Relaxed structures from a DFT study of these cases:
- bulk wurtzite Al0.67Sc0.33N; ordered alloy with zigzag chains of the rarer cation, stress-free
- bulk rock-salt TiN; stress-free
- a shorted capacitor of wurtzite Al0.67Sc0.33N (0001) between Ti-ended TiN(111) electrodes; 10 cation planes thick, ordered alloy with zigzag chains of the rarer cation, rock-salt TiN strained to fit the film, abrupt single-domain model

They can include metastable forms, forms that only their symmetry keeps from distorting, and reference structures, such as a clean host or a free molecule. Many lattices were held, and may come from another functional. Learned potentials proposed many of the starting structures, and made any amorphous part.

A periodic stack of film and electrode (20 Al, 42 N, 10 Sc and 16 Ti atoms), relaxed in r2SCAN+rVV10 with its third lattice vector free:
88
Lattice="5.6364 0 0 -2.8182 4.9051 0 0.1902 0.0152 34.9453" pbc="T T T"
N 2.952 1.84 1.754
N 0.135 3.065 1.757
N 2.669 4.904 2.078
Sc -0.846 4.905 2.252
Al -0.937 1.69 2.448
Al 1.882 3.213 2.449
N 4.616 1.797 4.302
N 1.798 3.104 4.303
N -0.758 4.903 4.422
Sc 2.785 4.903 4.78
Al 2.842 1.666 4.913
Al 0.023 3.234 4.913
N 2.912 1.77 6.783
N 0.094 3.129 6.783
N 2.689 4.902 6.94
Sc -0.869 4.902 7.334
Al 4.697 1.673 7.386
Al 1.879 3.226 7.386
N 4.62 1.776 9.264
N 1.802 3.123 9.263
N -0.787 4.902 9.469
Sc 2.757 4.902 9.816
Al 2.842 1.682 9.885
Al 0.024 3.217 9.886
N 2.92 1.782 11.761
N 0.102 3.117 11.761
N 2.682 4.902 11.95
Sc -0.861 4.902 12.294
Al 4.696 1.678 12.383
Al 1.879 3.221 12.383
N 4.622 1.779 14.256
N 1.804 3.123 14.256
N -0.783 4.904 14.434
Sc 2.767 4.904 14.801
Al 2.842 1.678 14.87
Al 0.024 3.225 14.869
N 2.917 1.779 16.742
N 0.099 3.126 16.742
N 2.689 4.905 16.951
Sc -0.853 4.905 17.301
Al 4.693 1.689 17.365
Al 1.875 3.217 17.366
N 4.611 1.797 19.235
N 1.792 3.109 19.236
N -0.77 4.906 19.449
Sc 2.755 4.906 19.741
Al 2.844 1.688 19.872
Al 0.026 3.218 19.872
N 2.918 1.81 21.756
N 0.099 3.1 21.756
N 2.623 4.909 21.83
Sc -0.907 4.908 22.303
Al 4.696 1.654 22.357
Al 1.878 3.258 22.354
Ti 3.319 2.431 24.911
Ti 0.513 2.475 24.912
Ti 1.967 4.899 24.866
Ti -0.883 4.903 25.079
N 0.511 0.832 26.138
N 3.364 0.817 26.139
N -0.898 3.254 26.143
N 1.929 3.275 26.13
Ti 1.932 1.644 27.381
Ti 4.75 1.637 27.375
Ti 0.529 4.087 27.379
Ti 3.334 4.091 27.381
N 0.522 2.456 28.676
N 3.337 2.454 28.68
N -0.889 4.909 28.662
N 1.93 4.907 28.681
Ti 0.525 0.817 29.968
Ti 3.33 0.809 29.967
Ti -0.889 3.281 29.965
Ti 1.922 3.269 29.962
N 1.944 1.631 31.216
N 4.736 1.639 31.174
N 0.506 4.079 31.211
N 3.336 4.12 31.191
Ti 0.51 2.43 32.381
Ti 3.35 2.52 32.386
Ti 1.916 4.915 32.371
Ti -0.879 4.907 32.457
N 4.727 1.798 34.034
N 1.902 3.129 34.008
N -0.658 4.918 34.663
Al 2.977 1.676 34.854
Al 0.152 3.249 34.859
Sc 2.909 4.917 34.871
